Relaxed structures: amorphous SiO2/HfO2 with an oxide layer of 75% Th and 25% Ta

Each slab has the added oxide between SiO2 below and HfO2 above. Learned potentials melted, quenched and relaxed it. DFT then relaxed only its middle, for up to 12 steps.

A slab (Hf24O113Si24Ta2Th6), relaxed in r2SCAN:
169
Lattice="10.5 0 0 0 10.5 0 0 0 30" pbc="T T F"
O 3.696 0.195 5.394
O 1.957 2.213 5.432
O 0.95 10.071 5.481
O 6.264 9.827 5.594
O 7.103 7.134 5.767
O 8.821 9.131 5.777
Si 2.177 0.62 5.854
O 6.562 4.452 5.862
O 1.336 4.87 5.948
O 9.173 5.46 5.858
O 0.394 7.495 6.109
O 3.919 3.954 6.206
Si 7.304 8.705 6.222
Si 5.102 0.3 6.25
Si 2.313 3.588 6.298
Si 7.601 5.665 6.304
Si 10.387 9.056 6.265
O 5.554 1.892 6.37
Si 0.138 5.901 6.459
Si 5.445 3.518 6.664
O 2.238 0.575 7.462
O 4.855 10.169 7.735
O 2.057 3.175 7.845
O 6.982 8.707 7.835
O 10.259 9.547 7.807
O 7.612 5.646 7.927
O 0.058 5.784 8.073
O 5.776 3.847 8.254
Si 1.889 1.726 8.53
O 4.657 7.613 8.64
Si 5.565 8.991 8.6
O 0.335 1.472 8.926
Si 6.919 4.729 9.058
O 2.506 6.134 9.066
Si 10.296 10.442 9.136
Si 0.94 5.85 9.399
O 8.073 3.678 9.549
O 8.772 10.466 9.736
Si 3.572 7.127 9.8
O 2.786 1.595 9.864
O 6.2 9.528 10.033
O 0.634 4.494 10.191
O 6.342 5.588 10.248
O 0.684 9.771 10.269
O 0.439 7.049 10.405
O 2.725 8.331 10.495
Si 7.713 9.643 10.738
Si 1.18 8.413 10.983
Si 8.269 3.384 11.131
O 4.169 6.388 11.106
O 8.299 8.179 11.102
Si 2.789 1.71 11.501
O 6.962 2.526 11.546
O 9.772 2.704 11.543
Si 0.575 3.804 11.638
Si 5.508 5.655 11.617
O 8.318 4.808 11.838
O 4.354 1.814 11.939
O 1.986 3.092 11.889
O 1.908 0.601 12.247
O 7.912 10.496 12.151
O 5.141 4.259 12.299
Si 5.61 2.717 12.457
O 0.563 8.534 12.462
Th 9.09 6.711 12.581
O 6.316 6.549 12.72
O 0.331 4.859 12.843
O 5.644 9.056 12.81
Th 10.262 0.304 12.855
Si 5.545 7.7 13.633
O 6.034 2.23 13.927
O 4.121 7.132 14.114
Th 6.47 0.042 14.224
O 10.48 1.9 14.442
O 8.464 4.853 14.581
O 9.655 7.372 14.577
O 9.004 10.329 14.73
O 6.625 7.997 14.887
O 4.358 10.106 14.875
Th 0.12 3.955 15.037
O 2.627 3.952 15.066
O 5.569 5.113 15.441
O 1.749 0.108 15.63
Th 3.524 6.071 15.909
Si 3.342 0.106 15.979
Ta 7.277 4.781 16.043
O 3.763 1.696 16.22
O 0.932 5.735 16.224
Si 2.907 3.027 16.358
Th 10.256 0.115 16.535
Hf 9.96 7.11 16.459
O 6.5 10.046 16.687
O 8.774 3.548 16.805
O 7.918 6.379 16.8
Ta 6.889 8.286 16.822
O 4.941 7.571 16.927
O 0.877 8.481 16.909
O 1.382 2.76 16.982
O 8.767 8.782 17
O 3.715 4.057 17.374
O 3.516 9.84 17.421
O 6.49 4.136 17.801
O 9.804 1.75 18.589
O 2.956 7.025 18.588
O 10.16 6.893 18.657
Hf 4.381 8.596 18.671
O 6.579 1.984 18.833
Hf 8.258 3.286 18.757
O 6.446 7.882 18.793
O 3.155 1.995 18.88
Hf 4.915 3.28 18.882
Hf 1.197 8.248 18.878
Hf 1.207 2.926 19.02
O 0.196 9.923 19.05
O 10.141 4.132 19.45
O 2.23 4.357 19.912
O 7.895 4.999 19.856
O 2.665 9.333 19.867
O 5.022 10.162 19.882
O 4.958 4.974 19.951
Hf 6.549 6.461 20.233
Hf 9.775 0.629 20.313
Hf 3.243 0.677 20.34
Hf 9.782 5.935 20.302
Hf 3.125 5.997 20.342
O 8.15 10.053 20.275
Hf 6.618 0.732 20.375
O 1.244 1.678 20.69
O 1.228 7.043 20.742
O 4.831 2.099 20.822
O 8.31 2.142 20.784
O 4.72 7.39 20.772
O 8.307 7.256 20.876
O 3.025 0.849 22.446
O 6.53 0.849 22.447
O 10.028 0.849 22.448
O 3.033 6.1 22.447
O 6.534 6.099 22.443
O 10.03 6.098 22.445
O 3.033 3.377 22.646
O 6.535 3.378 22.643
O 10.033 3.377 22.645
O 3.032 8.628 22.641
O 6.531 8.627 22.638
O 10.033 8.627 22.641
Hf 1.282 2.265 22.932
Hf 4.785 2.267 22.931
Hf 8.283 2.264 22.933
Hf 1.283 7.516 22.928
Hf 4.782 7.515 22.926
Hf 8.282 7.515 22.926
Hf 3.034 4.851 24.033
Hf 6.535 4.854 24.031
Hf 10.033 4.851 24.033
Hf 3.031 10.102 24.031
Hf 6.531 10.1 24.03
Hf 10.03 10.101 24.031
O 1.28 0.897 24.405
O 4.779 0.898 24.403
O 8.28 0.898 24.407
O 1.283 6.146 24.401
O 4.785 6.147 24.4
O 8.282 6.15 24.404
O 1.282 3.705 24.46
O 4.786 3.707 24.457
O 8.283 3.708 24.457
O 1.281 8.956 24.453
O 4.782 8.955 24.454
O 8.28 8.957 24.45

A slab (Hf24O113Si24Ta2Th6), relaxed in r2SCAN:
169
Lattice="10.5 0 0 0 10.5 0 0 0 30" pbc="T T F"
O 8.274 3.358 5.276
O 6.327 1.685 5.358
O 5.627 4.313 5.592
O 10.084 5.055 5.686
O 4.597 10.316 5.718
O 1.891 0.118 5.816
Si 6.782 3.162 5.848
O 0.167 2.249 5.991
Si 9.652 3.538 6.132
O 1.067 7.062 6.138
O 9.786 10.264 6.117
O 9.02 7.674 6.158
O 7.184 9.766 6.22
Si 5.993 0.391 6.285
O 3.303 5.57 6.433
O 3.271 8.268 6.357
Si 3.222 9.884 6.438
Si 0.534 0.724 6.52
Si 10.114 6.482 6.496
Si 8.67 9.215 6.648
Si 2.508 6.942 6.85
Si 4.653 4.762 6.857
O 6.888 3.154 7.476
O 4.352 3.371 7.694
O 9.363 3.619 7.715
O 5.704 0.952 7.809
O 5.41 5.811 7.823
O 3.261 10.345 7.99
O 0.81 0.624 8.149
O 9.987 6.098 8.088
Si 5.638 2.513 8.283
O 8.748 9.251 8.27
O 2.224 7.022 8.442
Si 9.175 4.836 8.754
O 6.569 7.898 8.768
Si 2.168 0.381 9.039
O 7.698 5.417 9.018
Si 6.348 6.304 9.023
Si 7.605 8.96 9.396
O 2.426 1.75 9.872
O 5.691 2.635 9.856
Si 2.055 6.757 9.967
O 6.618 10.086 10.082
O 9.864 4.511 10.206
O 2.192 9.759 10.224
O 1.94 5.18 10.263
O 5.748 5.986 10.497
O 0.653 7.432 10.506
O 8.484 8.368 10.611
O 3.269 7.45 10.776
Si 0.677 4.666 11.151
Si 5.351 2.656 11.431
Si 2.985 8.935 11.376
Si 2.352 2.166 11.461
Si 5.979 10.176 11.598
O 3.786 2.912 11.726
O 1.137 3.243 11.742
O 4.468 9.528 11.746
O 5.843 1.234 12.046
Si 6.131 5.489 12.014
Si 8.703 9.177 11.989
O 9.665 10.431 12.027
O 6.246 3.818 12.098
Si 0.539 7.437 12.122
O 0.515 5.797 12.404
O 2.153 0.975 12.504
O 1.768 8.527 12.532
O 7.18 9.529 12.51
O 7.534 6.02 12.555
O 9.667 8.031 12.849
O 4.859 5.83 12.965
Th 0.465 0.088 13.918
O 9.09 3.874 14.466
Th 8.394 6.312 14.626
O 6.893 8.013 14.574
O 8.915 0.225 14.835
O 0.952 2.153 14.757
O 4.752 3.111 14.753
O 3.51 7.73 14.935
Th 7.021 2.741 15.01
Th 4.346 5.646 15.014
O 3.255 0.148 15.129
O 2.323 4.303 15.114
O 6.311 0.511 15.215
Hf 2.968 2.29 15.176
O 6.58 5.053 15.302
Ta 0.294 4.034 15.367
O 10.48 5.864 15.518
O 1.225 9.094 15.482
Ta 7.593 9.436 15.515
Si 2.837 9.054 15.612
O 8.991 8.258 16.111
O 10.332 3.416 16.995
Th 4.976 0.455 17.07
O 3.184 2.251 17.088
O 6.783 2.446 17.116
O 3.47 9.078 17.108
O 6.62 9.274 17.133
Th 10.237 8.171 18.261
O 1.738 7.034 18.573
O 8.242 7.022 18.611
O 5.01 7.147 18.777
O 4.986 1.808 18.889
O 4.98 4.288 18.912
O 1.622 4.395 18.86
O 8.408 4.392 18.861
O 1.538 9.584 18.889
O 8.492 9.566 18.915
Hf 10.253 3.321 19.027
O 4.994 9.714 19.016
Hf 3.258 8.307 19.114
Hf 6.734 8.307 19.138
Hf 3.196 3.054 19.212
Hf 6.791 3.077 19.164
O 1.184 1.93 19.344
O 8.85 1.91 19.309
O 10.25 6.872 20.242
Hf 1.538 5.79 20.325
Hf 8.454 5.787 20.334
Hf 1.586 0.324 20.441
Hf 8.425 0.336 20.441
Hf 5.002 5.734 20.369
Hf 5.006 0.538 20.53
O 6.74 1.629 20.613
O 3.257 6.884 20.627
O 3.271 1.623 20.659
O 6.737 6.901 20.652
O 10.258 4.359 20.824
O 3.258 4.353 20.864
O 6.742 4.373 20.852
O 3.261 9.575 20.871
O 6.745 9.584 20.869
O 10.255 10.025 20.92
O 1.503 0.301 22.547
O 5.004 0.305 22.549
O 8.495 0.305 22.548
O 1.503 5.552 22.552
O 5.005 5.556 22.553
O 8.496 5.557 22.554
O 1.506 3.026 22.743
O 5.008 3.028 22.748
O 8.506 3.029 22.746
O 1.506 8.275 22.745
O 5.006 8.277 22.749
O 8.504 8.278 22.746
Hf 3.256 4.141 23.034
Hf 6.756 4.146 23.037
Hf 10.256 4.141 23.034
Hf 3.257 9.39 23.031
Hf 6.755 9.395 23.034
Hf 10.256 9.389 23.03
Hf 1.506 1.554 24.13
Hf 5.007 1.555 24.134
Hf 8.505 1.556 24.132
Hf 1.506 6.804 24.134
Hf 5.007 6.806 24.138
Hf 8.504 6.807 24.137
O 3.255 0.26 24.502
O 6.754 0.261 24.51
O 10.253 0.26 24.5
O 3.256 5.51 24.508
O 6.753 5.512 24.516
O 10.255 5.511 24.505
O 3.255 2.701 24.56
O 6.757 2.703 24.561
O 10.257 2.701 24.559
O 3.255 7.953 24.562
O 6.757 7.954 24.563
O 10.256 7.953 24.56

A slab (Hf24O113Si24Ta2Th6), relaxed in r2SCAN:
169
Lattice="10.5 0 0 0 10.5 0 0 0 30" pbc="T T F"
O 10.432 10.447 5.179
O 2.629 0.649 5.28
O 0.204 5.222 5.277
O 7.85 9.579 5.302
O 2.8 4.302 5.396
O 0.784 2.546 5.457
O 5.471 4.987 5.508
O 8.093 5.905 5.468
O 9.876 7.841 5.63
O 6.049 7.687 5.661
O 5.212 10.276 5.676
Si 1.084 0.961 5.76
Si 1.238 4.073 5.858
Si 9.383 9.387 5.872
O 4.524 2.376 5.992
Si 6.55 6.152 5.975
Si 9.622 6.257 5.977
Si 4.026 0.804 6.148
Si 4.257 4.004 6.092
Si 6.425 9.243 6.06
O 1.032 0.646 7.348
O 1.184 4.244 7.47
O 9.28 9.691 7.477
O 4.113 4.438 7.649
O 6.723 6.075 7.569
O 9.85 6.064 7.596
O 3.598 0.367 7.681
O 6.734 9.429 7.662
Si 8.024 10.09 8.425
Si 2.177 0.593 8.47
O 7.815 1.216 8.516
Si 0.467 5.274 8.49
O 4.464 7.281 8.667
O 5.628 2.714 8.795
Si 5.893 6.77 8.809
Si 4.811 4.062 9.023
O 1.896 1.963 9.361
O 1.706 5.755 9.42
O 2.069 9.878 9.539
Si 6.976 2.099 9.564
O 10.018 4.675 9.74
O 5.776 5.226 9.79
O 6.934 7.496 9.82
O 8.334 9.615 9.877
O 7.884 3.317 10.02
O 3.664 3.953 10.102
Si 2.489 4.955 10.588
Si 8.891 4.285 10.846
Si 7.809 8.408 10.779
O 6.667 1.204 10.897
Si 1.953 2.084 10.985
Si 2.538 9.913 11.102
O 7.855 5.502 11.291
O 9.152 7.743 11.313
O 3.112 0.954 11.351
O 3.672 8.781 11.373
O 1.795 3.71 11.452
Si 6.258 5.38 11.461
O 3.054 6.098 11.527
O 9.123 0.564 11.865
Si 7.53 0.387 12.022
O 0.749 1.635 11.96
O 5.497 6.75 11.973
Si 3.947 7.337 12.04
O 7.085 9.269 12.007
O 1.232 9.692 12.042
O 9.299 3.662 12.29
O 5.898 4.173 12.44
Si 0.024 0.168 12.697
O 0.43 6.825 12.908
Si 9.634 7.761 12.852
O 7.16 0.882 13.521
O 9.761 9.275 13.455
O 3.56 7.429 13.597
O 8.394 7.255 13.793
Th 0.892 3.207 13.931
Th 7.473 3.21 13.991
O 0.214 0.896 14.185
O 2.924 2.163 14.221
O 2.247 5.009 14.424
Hf 1.631 6.966 14.507
O 6.995 5.191 14.838
Th 7.264 9.11 14.911
O 9.496 4.095 14.979
Th 4.702 5.592 14.966
O 1.971 8.981 15.11
O 5.485 2.95 15.206
O 5.066 10.393 15.154
O 5.395 7.877 15.323
Ta 4.098 1.579 15.482
Hf 8.884 6.052 15.457
O 0.085 7.019 15.635
Ta 3.786 8.937 15.869
O 3.071 6.974 16.146
O 0.484 2.375 16.213
O 8.444 10.24 16.334
Th 0.582 0.075 16.438
O 2.934 0.283 16.36
O 7.717 2.881 16.516
O 7.889 7.438 16.457
O 4.858 5.047 16.974
O 3.958 2.516 17.137
Hf 9.496 3.355 17.131
O 9.198 5.354 17.345
Hf 5.941 3.381 17.439
O 3.961 8.767 17.692
O 1.219 8.563 18.049
O 6.095 1.345 18.097
O 1.676 5.334 18.111
O 6.573 8.736 18.115
Hf 2.608 7.075 18.172
Hf 7.638 10.496 18.304
O 1.608 1.191 18.39
O 9.385 1.16 18.363
Hf 8.029 6.933 18.446
O 6.933 5.041 18.506
O 8.993 8.88 18.832
O 9.885 3.506 19.15
Th 3.728 1.624 19.255
O 4.986 3.518 19.391
O 4.242 6.889 19.423
Hf 0.291 1.686 19.727
Hf 0.528 5.077 19.671
O 9.632 6.566 19.658
Hf 0.167 8.455 19.745
Hf 5.321 8.737 19.678
Hf 5.468 5.388 19.817
O 4.026 10.165 19.982
O 1.74 3.209 20.222
O 1.617 6.935 20.158
O 6.882 10.207 20.246
O 6.846 6.97 20.256
O 0.828 10.282 20.44
O 0.334 5.074 21.828
O 5.481 5.283 21.837
O 5.452 8.562 21.764
O 0.201 1.715 21.901
O 0.196 8.384 21.92
O 5.567 1.648 22.041
O 2.833 5.151 22.043
O 2.755 8.613 21.984
O 2.772 1.495 22.129
Hf 1.932 3.359 22.271
O 8.027 4.852 22.333
Hf 1.726 6.814 22.289
Hf 6.759 10.308 22.277
Hf 1.644 10.31 22.353
Hf 6.968 6.678 22.46
O 8.003 8.704 22.504
O 8.078 1.22 22.929
Hf 6.88 3.157 23.419
Hf 4.242 8.586 23.398
Hf 9.606 5.037 23.517
Hf 9.839 1.7 23.65
Hf 4.362 5.287 23.552
Hf 9.665 8.379 23.555
Hf 4.294 1.4 23.651
O 3.519 3.364 23.721
O 0.603 3.363 23.796
O 5.591 7.116 23.834
O 5.538 10.123 23.846
O 0.412 6.789 23.859
O 3.099 6.904 23.887
O 8.472 6.729 23.977
O 2.988 10.246 23.96
O 0.011 10.274 24.003
O 6.051 4.643 24.338
O 8.69 3.309 24.359
O 5.82 2.09 24.658

A slab (Hf24O113Si24Ta2Th6), relaxed in r2SCAN:
169
Lattice="10.5 0 0 0 10.5 0 0 0 30" pbc="T T F"
O 8.019 7.15 5.35
O 6.321 9.27 5.456
O 5.318 6.712 5.602
O 4.869 4.063 5.743
O 8.17 0.663 5.806
Si 6.573 7.713 5.928
O 5.598 1.404 5.978
O 0.346 6.641 5.997
Si 6.651 0.181 6.242
O 3.066 2.214 6.155
O 2.818 5.676 6.249
Si 4.449 5.534 6.343
O 0.367 1.914 6.394
Si 9.285 6.987 6.389
Si 4.62 2.615 6.475
O 8.524 3.012 6.575
Si 9.27 1.555 6.671
O 1.88 10.378 6.721
Si 1.857 1.486 6.953
Si 1.638 6.504 6.999
O 9.398 8.479 7.041
O 8.886 5.684 7.271
O 2.342 7.92 7.319
O 6.735 7.722 7.548
Si 8.494 4.187 7.687
O 6.513 10.289 7.84
O 4.791 5.529 7.938
O 9.37 0.597 7.994
Si 1.972 9.331 7.954
O 4.869 2.918 8.077
Si 9.541 9.507 8.297
O 7.057 4.287 8.388
O 2.27 1.735 8.54
O 1.124 5.967 8.466
O 9.59 3.572 8.715
Si 5.484 4.293 8.732
Si 6.81 8.898 8.658
O 0.569 9.319 8.79
O 3.149 9.835 8.946
O 8.339 9.022 9.255
Si 2.926 0.768 9.723
O 5.92 8.648 9.958
Si 1.182 5.912 10.06
O 4.466 0.959 10.24
Si 9.819 3.795 10.334
O 5.303 4.372 10.296
O 0.835 4.399 10.493
O 2.488 6.586 10.745
O 8.858 5 10.955
O 2.05 0.809 11.061
O 0.173 6.911 11.051
O 9.689 2.42 11.156
Si 6.365 8.976 11.486
O 6.329 0.083 11.786
Si 4.923 1.01 11.792
O 7.893 8.406 11.76
Si 5.321 4.006 11.861
Ta 8.64 6.642 12.002
Si 1.623 7.213 12.029
O 4.609 2.585 12.107
O 6.795 3.746 12.448
O 5.335 8.082 12.379
O 1.795 8.711 12.447
O 4.651 5.324 12.534
Si 9.849 1.833 12.688
O 10.057 0.221 12.868
O 7.026 6.257 12.895
O 4.225 0.266 13.057
Si 5.438 6.618 13.114
Th 1.932 0.28 13.244
O 1.673 6.171 13.228
O 0.673 2.514 13.396
O 8.513 2.168 13.471
O 9.544 6.938 13.518
Si 7.238 3.053 13.857
O 6.046 2.126 14.417
O 4.875 6.815 14.597
Th 1.3 4.564 14.662
Th 9.281 9.085 14.742
O 7.777 4.128 14.93
O 3.17 3.735 14.963
O 0.811 9.791 15.117
Th 5.48 0.198 15.303
O 7.917 0.237 15.287
O 6.631 8.492 15.513
O 3.266 0.207 15.611
Si 5.611 7.299 15.99
O 10.032 7.135 16.185
O 10.403 1.374 16.558
O 0.093 4.276 16.596
O 2.553 5.821 16.645
O 6.248 5.95 16.614
Hf 1.62 0.234 16.786
Th 8.36 5.046 16.827
O 2.227 2.231 17.037
O 4.463 7.978 16.953
Hf 8.462 1.018 17.063
O 6.303 1.483 17.128
Th 3.73 3.953 17.098
O 9.403 9.544 17.177
O 8.752 2.89 17.829
O 1.515 8.837 17.795
Ta 10.178 7.919 17.871
Hf 0.463 2.806 18.01
Hf 2.988 7.176 18.049
O 8.418 7.085 18.106
O 1.117 0.739 18.842
O 1.937 4.067 18.776
O 4.283 5.755 18.801
O 0.886 6.605 18.912
O 4.756 10.488 18.892
O 7.905 0.595 18.961
O 4.6 3.065 19.086
O 7.86 4.982 19.111
Hf 5.973 1.518 19.152
O 3.046 8.374 19.909
O 9.505 8.42 19.874
O 10.315 3.36 19.989
Hf 7.989 6.825 20.034
Hf 1.105 5.04 20.244
O 6.699 8.395 20.246
Hf 1.382 9.935 20.263
Hf 4.815 4.616 20.375
O 6.653 2.978 20.51
Hf 8.425 3.806 20.55
Hf 4.708 9.378 20.464
Hf 8.233 9.915 20.489
O 9.623 5.709 20.937
O 3.001 0.252 20.98
O 6.338 0.348 20.968
O 10.011 0.272 20.983
O 2.961 5.379 20.994
O 6.419 5.742 20.983
O 1.177 4.395 22.587
O 4.673 4.396 22.59
O 8.182 4.399 22.589
O 1.172 9.646 22.582
O 4.682 9.647 22.583
O 8.177 9.649 22.582
O 1.181 1.674 22.77
O 4.676 1.675 22.775
O 8.178 1.674 22.775
O 1.178 6.92 22.78
O 4.677 6.923 22.777
O 8.176 6.923 22.778
Hf 2.927 0.557 23.061
Hf 6.427 0.557 23.063
Hf 9.929 0.555 23.062
Hf 2.927 5.804 23.072
Hf 6.426 5.807 23.069
Hf 9.927 5.804 23.072
Hf 1.18 3.139 24.168
Hf 4.676 3.14 24.17
Hf 8.18 3.14 24.168
Hf 1.177 8.39 24.166
Hf 4.678 8.391 24.166
Hf 8.177 8.394 24.167
O 2.923 4.43 24.546
O 6.427 4.433 24.54
O 9.932 4.433 24.546
O 2.925 9.681 24.529
O 6.429 9.686 24.538
O 9.926 9.684 24.537
O 2.927 1.987 24.595
O 6.427 1.993 24.591
O 9.931 1.99 24.589
O 2.929 7.24 24.598
O 6.426 7.244 24.595
O 9.925 7.243 24.595

A slab (Hf24O113Si24Ta2Th6), relaxed in r2SCAN:
169
Lattice="10.5 0 0 0 10.5 0 0 0 30" pbc="T T F"
O 5.676 0.878 5.249
O 5.989 3.707 5.382
O 4.788 8.552 5.465
O 7.83 5.786 5.657
O 5.156 6.067 6.012
Si 5.959 2.256 6.132
O -0.001 6.681 6.104
O 2.629 6.923 6.144
Si 5.198 10.013 6.069
Si 6.423 5.077 6.158
Si 4.192 7.309 6.371
O 2.158 2.069 6.526
O 1.403 4.589 6.521
Si 8.938 6.659 6.512
O 8.448 8.192 6.505
O 8.978 0.225 6.74
O 3.774 10.405 6.738
O 7.445 2.252 6.755
Si 1.363 6.176 6.844
O 10.113 2.678 7.047
O 6.44 9.789 7.09
O 4.737 2.256 7.232
Si 1.163 3.161 7.208
Si 3.377 1.341 7.322
Si 8.029 9.513 7.298
Si 8.837 1.728 7.352
O 6.666 4.734 7.752
O 8.926 6.031 8.022
O 4.245 7.67 7.969
O 1.363 6.406 8.472
O 6.693 7.176 8.593
Si 7.486 5.762 8.706
O 2.813 1.052 8.819
O 1.645 3.34 8.763
O 8.263 9.516 8.908
O 8.643 1.626 8.96
Si 5.213 7.354 9.21
Si 2.538 2.424 9.752
Si 8.389 0.305 9.901
O 4.737 5.993 9.951
Si 0.895 6.121 9.985
O 3.718 3.497 10.148
O 7.703 5.186 10.182
O 5.385 8.586 10.241
O 10.332 4.93 10.253
O 0.097 7.5 10.48
O 7.012 0.166 10.795
Si 3.721 5.015 10.765
O 2.26 5.728 10.767
O 9.657 0.087 10.898
O 1.805 1.977 11.094
Si 8.976 4.821 11.145
O 7.877 8.244 11.295
Si 6.496 9.179 11.267
Si 9.406 7.727 11.548
O 8.807 3.487 11.948
O 9.087 6.22 12.131
O 4.209 4.875 12.298
Si 9.904 10.428 12.505
Si 1.678 1.894 12.706
O 5.783 9.117 12.706
O 9.952 8.738 12.755
O 0.879 0.465 12.941
O 0.827 3.144 13.312
O 8.767 0.6 13.367
O 3.123 1.915 13.426
O 6.736 4.761 13.376
Si 5.164 5.099 13.573
O 1.339 6.264 13.559
O 5.264 6.747 13.867
Th 8.589 2.734 14.131
Si 5.342 8.424 14.139
Th 7.824 6.565 14.313
O 9.521 4.869 14.402
Ta 0.888 4.788 14.495
O 3.956 8.962 14.706
O 4.66 4.245 14.858
O 6.689 8.474 15.044
Th 0.713 8.157 15.197
Hf 3.554 2.323 15.287
O 6.733 2.639 15.452
O 2.167 3.745 15.709
O 4.915 0.69 15.769
O 9.935 2.42 15.844
O 9.147 7.437 15.84
O 2.375 0.833 15.943
O 7.496 5.349 16.132
O 0.868 5.97 16.054
O 10.221 9.89 16.156
Si 6.089 1.568 16.501
O 2.314 8.287 16.597
Ta 3.566 9.71 16.617
Hf 5.802 4.489 16.821
O 7.218 0.758 17.242
O 5.03 2.639 17.254
O 4.354 5.651 17.284
Th 0.551 1.382 17.422
O 4.978 8.88 17.448
Th 8.288 9.252 17.363
Th 2.172 5.134 17.725
Hf 8.664 5.903 17.88
O 7.148 7.257 18.118
O 2.259 2.817 18.29
O 10.311 4.684 18.266
O 9.838 7.592 18.304
O 2.78 10.27 18.273
O 7.005 4.52 18.502
O 9.909 10.273 18.791
Hf 5.517 7.913 19.166
O 6.776 9.52 19.26
O 10.147 2.305 19.51
O 3.387 7.727 19.501
O 3.332 4.684 19.631
O 8.838 5.955 20.037
Hf 3.057 2.608 20.123
O 4.416 0.998 20.193
Hf 2.983 9.85 20.238
Hf 10.178 4.202 20.271
O 1.155 6.082 20.311
Hf 10.146 7.591 20.258
O 1.74 0.948 20.468
Hf 6.62 4.656 20.485
O 5.384 6.292 20.465
Hf 9.961 0.579 20.584
Hf 6.302 0.276 20.651
O 8.075 1.056 20.763
Hf 3.164 6.217 20.785
O 5.111 3.444 20.956
O 8.352 3.689 21.035
O 1.315 8.785 20.957
O 8.805 8.821 21.007
O 4.943 9.065 20.958
O 1.466 3.518 21.056
O 3.192 4.896 22.604
O 6.69 4.899 22.604
O 10.183 4.9 22.605
O 3.191 10.146 22.605
O 6.691 10.15 22.605
O 10.184 10.151 22.606
O 3.196 2.37 22.796
O 6.696 2.373 22.802
O 10.195 2.374 22.802
O 3.196 7.621 22.797
O 6.697 7.623 22.802
O 10.194 7.625 22.802
Hf 1.446 3.487 23.088
Hf 4.946 3.488 23.088
Hf 8.444 3.49 23.091
Hf 1.446 8.737 23.089
Hf 4.947 8.737 23.09
Hf 8.444 8.74 23.093
Hf 3.196 0.901 24.188
Hf 6.695 0.902 24.191
Hf 10.194 0.904 24.191
Hf 3.196 6.15 24.187
Hf 6.696 6.15 24.19
Hf 10.194 6.153 24.19
O 1.448 2.049 24.615
O 4.944 2.049 24.615
O 8.447 2.052 24.617
O 1.442 4.857 24.556
O 4.945 4.856 24.56
O 8.441 4.86 24.563
O 1.448 7.298 24.614
O 4.945 7.298 24.616
O 8.447 7.301 24.617
O 1.442 10.108 24.558
O 4.946 10.107 24.561
O 8.441 10.111 24.566
